Relaxed surfaces of La11B60Al6Ag (P4/mmm)

Miller indices refer to the conventional cell with roughly a = 4.2 Å, c = 50.4 Å. A slab's termination, or an adsorbate's site, needn't be the most stable one. Unless it was free, the lattice is the bulk crystal's, which may come from another functional.

A (001) slab with Ag2Al8 beyond the crystal's formula (Ag4Al20B120La22), relaxed in r2SCAN:
166
Lattice="5.8812 0 0 0 5.8812 0 0 0 69.4337" pbc="T T F"
Al 4.849 1.025 7.928
Al 1.902 1.893 7.921
Al 3.973 3.965 7.929
Al 1.039 4.836 7.921
Ag 5.88 2.933 9.449
Ag 2.944 5.872 9.451
Al 1.482 1.472 11.036
Al 4.419 1.456 11.041
Al 1.462 4.412 11.037
Al 4.407 4.397 11.042
Al 2.941 2.937 12.634
Al 0.005 5.878 12.634
La 0.002 2.938 14.12
La 2.945 5.878 14.12
B 2.944 2.938 14.76
B 0.004 5.879 14.76
B 0.886 0.88 16.027
B 5.003 0.881 16.026
B 2.062 2.056 16.026
B 3.827 2.056 16.026
B 2.062 3.821 16.027
B 3.827 3.821 16.026
B 0.886 4.997 16.026
B 5.003 4.997 16.026
B 2.945 2.939 17.276
B 0.004 5.879 17.276
La 0.004 2.939 18.077
La 2.944 5.88 18.077
B 2.944 2.94 18.938
B 0.004 5.88 18.938
B 0.885 0.881 20.183
B 5.003 0.881 20.183
B 2.063 2.058 20.183
B 3.826 2.058 20.183
B 2.063 3.822 20.183
B 3.826 3.822 20.183
B 0.885 4.999 20.183
B 5.003 4.999 20.183
B 0.004 0 21.428
B 2.944 2.94 21.428
La 2.944 0 22.273
La 0.003 2.941 22.273
B 0.003 0.001 23.09
B 2.944 2.942 23.09
B 0.885 0.883 24.336
B 5.002 0.883 24.336
B 2.062 2.06 24.336
B 3.826 2.06 24.337
B 2.062 3.824 24.336
B 3.826 3.824 24.336
B 0.885 5 24.337
B 5.002 5 24.336
B 0.003 0.002 25.581
B 2.944 2.942 25.581
La 2.943 0.002 26.407
La 0.003 2.943 26.407
B 0.002 0.003 27.243
B 2.943 2.944 27.243
B 0.884 0.885 28.488
B 5.001 0.885 28.488
B 2.061 2.062 28.488
B 3.825 2.062 28.488
B 2.061 3.826 28.488
B 3.825 3.826 28.488
B 0.884 5.003 28.488
B 5.001 5.003 28.488
B 0.002 0.004 29.734
B 2.942 2.944 29.734
La 2.942 0.004 30.565
La 0.001 2.945 30.565
B 0.001 0.005 31.395
B 2.942 2.945 31.395
B 0.883 0.887 32.641
B 5 0.887 32.641
B 2.059 2.064 32.641
B 3.823 2.063 32.641
B 2.059 3.828 32.641
B 3.823 3.828 32.641
B 0.883 5.004 32.641
B 5 5.004 32.641
B 0.001 0.005 33.886
B 2.941 2.946 33.886
La 2.941 0.005 34.717
La 0 2.946 34.717
B -0.001 0.005 35.548
B 2.94 2.946 35.548
B 0.881 0.887 36.793
B 4.998 0.887 36.793
B 2.058 2.063 36.793
B 3.822 2.063 36.793
B 2.058 3.828 36.793
B 3.822 3.828 36.793
B 0.881 5.004 36.793
B 4.998 5.004 36.793
B 5.88 0.005 38.038
B 2.94 2.945 38.038
La 2.939 0.004 38.869
La 5.88 2.945 38.869
B 5.88 0.004 39.7
B 2.939 2.944 39.7
B 0.88 0.885 40.946
B 4.997 0.885 40.946
B 2.057 2.062 40.945
B 3.821 2.062 40.946
B 2.057 3.826 40.946
B 3.821 3.826 40.946
B 0.88 5.003 40.946
B 4.997 5.003 40.945
B 5.879 0.003 42.19
B 2.938 2.944 42.19
La 2.938 0.002 43.027
La 5.879 2.943 43.027
B 5.878 0.002 43.852
B 2.938 2.942 43.852
B 0.879 0.883 45.098
B 4.996 0.883 45.098
B 2.055 2.06 45.097
B 3.82 2.06 45.097
B 2.055 3.824 45.098
B 3.82 3.824 45.098
B 0.879 5 45.097
B 4.996 5 45.097
B 5.878 0.001 46.344
B 2.937 2.942 46.344
La 2.937 0 47.161
La 5.878 2.941 47.161
B 5.878 0 48.006
B 2.937 2.94 48.006
B 0.878 0.881 49.251
B 4.996 0.881 49.251
B 2.055 2.058 49.25
B 3.818 2.058 49.25
B 2.055 3.822 49.251
B 3.818 3.822 49.251
B 0.878 4.999 49.25
B 4.996 4.999 49.25
B 2.937 2.94 50.496
B 5.877 5.88 50.496
La 5.877 2.939 51.357
La 2.937 5.88 51.357
B 2.937 2.939 52.158
B 5.877 5.879 52.158
B 0.879 0.88 53.407
B 4.995 0.881 53.408
B 2.054 2.056 53.407
B 3.819 2.056 53.407
B 2.054 3.821 53.407
B 3.819 3.821 53.408
B 0.879 4.997 53.407
B 4.995 4.997 53.407
B 2.936 2.939 54.674
B 5.878 5.879 54.674
La 5.877 2.938 55.314
La 2.939 5.878 55.314
Al 2.936 2.938 56.799
Al 0 5.877 56.799
Al 1.478 1.471 58.397
Al 4.415 1.456 58.392
Al 1.459 4.413 58.398
Al 4.403 4.396 58.393
Ag 5.878 2.931 59.983
Ag 2.942 5.873 59.984
Al 4.849 1.024 61.505
Al 1.901 1.895 61.513
Al 3.973 3.966 61.505
Al 1.038 4.833 61.513

A (001) slab with B60La11 beyond the crystal's formula (AgAl6B120La22), relaxed in r2SCAN:
149
Lattice="4.1587 0 0 0 4.1587 0 0 0 107.4299" pbc="T T F"
La 2.079 2.079 7.958
B 0 0 8.417
B 1.246 0 9.727
B 2.913 0 9.727
B 0 1.246 9.727
B 0 2.913 9.727
B 0 0 10.989
La 2.079 2.079 11.767
B 0 0 12.651
B 1.246 0 13.898
B 2.912 0 13.898
B 0 1.246 13.898
B 0 2.912 13.898
B 0 0 15.142
La 2.079 2.079 15.996
B 0 0 16.805
B 1.248 0 18.051
B 2.911 0 18.051
B 0 1.248 18.051
B 0 2.911 18.051
B 0 0 19.297
La 2.079 2.079 20.122
B 0 0 20.959
B 1.247 0 22.204
B 2.911 0 22.204
B 0 1.247 22.204
B 0 2.911 22.204
B 0 0 23.449
La 2.079 2.079 24.28
B 0 0 25.111
B 1.247 0 26.357
B 2.911 0 26.357
B 0 1.247 26.357
B 0 2.911 26.357
B 0 0 27.602
La 2.079 2.079 28.434
B 0 0 29.264
B 1.247 0 30.509
B 2.911 0 30.509
B 0 1.247 30.509
B 0 2.911 30.509
B 0 0 31.755
La 2.079 2.079 32.586
B 0 0 33.417
B 1.247 0 34.663
B 2.911 0 34.663
B 0 1.247 34.663
B 0 2.911 34.663
B 0 0 35.908
La 2.079 2.079 36.74
B 0 0 37.57
B 1.248 0 38.815
B 2.911 0 38.815
B 0 1.248 38.815
B 0 2.911 38.815
B 0 0 40.061
La 2.079 2.079 40.88
B 0 0 41.724
B 1.247 0 42.969
B 2.912 0 42.969
B 0 1.247 42.969
B 0 2.912 42.969
B 0 0 44.214
La 2.079 2.079 45.077
B 0 0 45.876
B 1.248 0 47.126
B 2.911 0 47.126
B 0 1.248 47.126
B 0 2.911 47.126
B 0 0 48.39
La 2.079 2.079 49.042
Al 0 0 50.524
Al 2.079 0 52.108
Al 0 2.079 52.108
Ag 2.079 2.079 53.715
Al 2.079 0 55.322
Al 0 2.079 55.322
Al 0 0 56.906
La 2.079 2.079 58.388
B 0 0 59.04
B 1.248 0 60.303
B 2.911 0 60.303
B 0 1.248 60.303
B 0 2.911 60.303
B 0 0 61.554
La 2.079 2.079 62.353
B 0 0 63.216
B 1.247 0 64.461
B 2.912 0 64.461
B 0 1.247 64.461
B 0 2.912 64.461
B 0 0 65.706
La 2.079 2.079 66.55
B 0 0 67.369
B 1.248 0 68.615
B 2.911 0 68.615
B 0 1.248 68.615
B 0 2.911 68.615
B 0 0 69.86
La 2.079 2.079 70.69
B 0 0 71.522
B 1.247 0 72.767
B 2.911 0 72.767
B 0 1.247 72.767
B 0 2.911 72.767
B 0 0 74.013
La 2.079 2.079 74.844
B 0 0 75.675
B 1.247 0 76.921
B 2.911 0 76.921
B 0 1.247 76.921
B 0 2.911 76.921
B 0 0 78.166
La 2.079 2.079 78.996
B 0 0 79.828
B 1.247 0 81.073
B 2.911 0 81.073
B 0 1.247 81.073
B 0 2.911 81.073
B 0 0 82.319
La 2.079 2.079 83.15
B 0 0 83.98
B 1.247 0 85.226
B 2.911 0 85.226
B 0 1.247 85.226
B 0 2.911 85.226
B 0 0 86.471
La 2.079 2.079 87.308
B 0 0 88.133
B 1.248 0 89.379
B 2.911 0 89.379
B 0 1.248 89.379
B 0 2.911 89.379
B 0 0 90.625
La 2.079 2.079 91.434
B 0 0 92.288
B 1.246 0 93.532
B 2.912 0 93.532
B 0 1.246 93.532
B 0 2.912 93.532
B 0 0 94.778
La 2.079 2.079 95.663
B 0 0 96.441
B 1.246 0 97.703
B 2.913 0 97.703
B 0 1.246 97.703
B 0 2.913 97.703
B 0 0 99.013
La 2.079 2.079 99.472

A (001) slab with B48La9 beyond the crystal's formula (AgAl6B108La20), relaxed in r2SCAN:
135
Lattice="4.1587 0 0 0 4.1587 0 0 0 99.5103" pbc="T T F"
La 2.079 2.079 8.151
B 0 0 8.61
B 1.246 0 9.92
B 2.913 0 9.92
B 0 1.246 9.92
B 0 2.913 9.92
B 0 0 11.182
La 2.079 2.079 11.96
B 0 0 12.844
B 1.246 0 14.09
B 2.912 0 14.09
B 0 1.246 14.09
B 0 2.912 14.09
B 0 0 15.334
La 2.079 2.079 16.187
B 0 0 16.998
B 1.248 0 18.244
B 2.911 0 18.244
B 0 1.248 18.244
B 0 2.911 18.244
B 0 0 19.49
La 2.079 2.079 20.317
B 0 0 21.151
B 1.247 0 22.397
B 2.911 0 22.397
B 0 1.247 22.397
B 0 2.911 22.397
B 0 0 23.642
La 2.079 2.079 24.469
B 0 0 25.304
B 1.247 0 26.55
B 2.911 0 26.55
B 0 1.247 26.55
B 0 2.911 26.55
B 0 0 27.795
La 2.079 2.079 28.632
B 0 0 29.457
B 1.248 0 30.703
B 2.911 0 30.703
B 0 1.248 30.703
B 0 2.911 30.703
B 0 0 31.948
La 2.079 2.079 32.777
B 0 0 33.61
B 1.247 0 34.856
B 2.911 0 34.856
B 0 1.247 34.856
B 0 2.911 34.856
B 0 0 36.101
La 2.079 2.079 36.922
B 0 0 37.765
B 1.247 0 39.009
B 2.912 0 39.009
B 0 1.247 39.009
B 0 2.912 39.009
B 0 0 40.254
La 2.079 2.079 41.117
B 0 0 41.917
B 1.248 0 43.167
B 2.911 0 43.167
B 0 1.248 43.167
B 0 2.911 43.167
B 0 0 44.43
La 2.079 2.079 45.083
Al 0 0 46.565
Al 2.079 0 48.148
Al 0 2.079 48.148
Ag 2.079 2.079 49.755
Al 2.079 0 51.362
Al 0 2.079 51.362
Al 0 0 52.946
La 2.079 2.079 54.427
B 0 0 55.08
B 1.248 0 56.343
B 2.911 0 56.343
B 0 1.248 56.343
B 0 2.911 56.343
B 0 0 57.594
La 2.079 2.079 58.393
B 0 0 59.256
B 1.247 0 60.501
B 2.912 0 60.501
B 0 1.247 60.501
B 0 2.912 60.501
B 0 0 61.746
La 2.079 2.079 62.589
B 0 0 63.409
B 1.247 0 64.655
B 2.911 0 64.655
B 0 1.247 64.655
B 0 2.911 64.655
B 0 0 65.9
La 2.079 2.079 66.733
B 0 0 67.562
B 1.248 0 68.807
B 2.911 0 68.807
B 0 1.248 68.807
B 0 2.911 68.807
B 0 0 70.053
La 2.079 2.079 70.879
B 0 0 71.715
B 1.247 0 72.96
B 2.911 0 72.96
B 0 1.247 72.96
B 0 2.911 72.96
B 0 0 74.206
La 2.079 2.079 75.041
B 0 0 75.868
B 1.247 0 77.114
B 2.911 0 77.114
B 0 1.247 77.114
B 0 2.911 77.114
B 0 0 78.359
La 2.079 2.079 79.194
B 0 0 80.02
B 1.248 0 81.266
B 2.911 0 81.266
B 0 1.248 81.266
B 0 2.911 81.266
B 0 0 82.513
La 2.079 2.079 83.323
B 0 0 84.176
B 1.246 0 85.42
B 2.912 0 85.42
B 0 1.246 85.42
B 0 2.912 85.42
B 0 0 86.666
La 2.079 2.079 87.55
B 0 0 88.329
B 1.246 0 89.59
B 2.913 0 89.59
B 0 1.246 89.59
B 0 2.913 89.59
B 0 0 90.9
La 2.079 2.079 91.359
